Relaxed crystal structures

Ti3Tc2Al (P4/mmm), relaxed in r2SCAN:
{"group": "P4/mmm", "cell": {"a": 3.159, "c": 9.175}, "sites": [["Ti", "1a", 0, 0, 0], ["Ti", "2g", 0, 0, 0.3199], ["Tc", "2h", 0.5, 0.5, 0.171], ["Al", "1d", 0.5, 0.5, 0.5]]}

Ti3Tc2Al (Fd-3m), relaxed in r2SCAN:
{"group": "Fd-3m", "origin": 2, "cell": {"a": 11.523}, "sites": [["Ti", "48f", 0.4302, 0.125, 0.125], ["Tc", "32e", 0.2151, 0.2151, 0.2151], ["Al", "16c", 0, 0, 0]]}

Ti3Rh2Al (Fd-3m), relaxed in r2SCAN:
{"group": "Fd-3m", "origin": 2, "cell": {"a": 11.439}, "sites": [["Ti", "48f", 0.4351, 0.125, 0.125], ["Rh", "32e", 0.2176, 0.2176, 0.2176], ["Al", "16c", 0, 0, 0]]}

Ti3Zn2Al2 (Cmmm), relaxed in r2SCAN:
{"group": "Cmmm", "cell": {"a": 4.156, "b": 18.433, "c": 2.841}, "sites": [["Ti", "2a", 0, 0, 0], ["Ti", "4i", 0, 0.1512, 0], ["Zn", "4j", 0, 0.2847, 0.5], ["Al", "4j", 0, 0.4241, 0.5]]}

Ti3Zn2Al2 (I4/mmm), relaxed in r2SCAN:
{"group": "I4/mmm", "cell": {"a": 2.821, "c": 27.408}, "sites": [["Ti", "2a", 0, 0, 0], ["Ti", "4e", 0, 0, 0.1484], ["Zn", "4e", 0, 0, 0.2811], ["Al", "4e", 0, 0, 0.4263]]}

Ti3Zn2Al2 (Cmmm), relaxed in PBEsol:
{"group": "Cmmm", "cell": {"a": 4.129, "b": 18.355, "c": 2.811}, "sites": [["Ti", "2a", 0, 0, 0], ["Ti", "4i", 0, 0.1511, 0], ["Zn", "4j", 0, 0.2848, 0.5], ["Al", "4j", 0, 0.4245, 0.5]]}
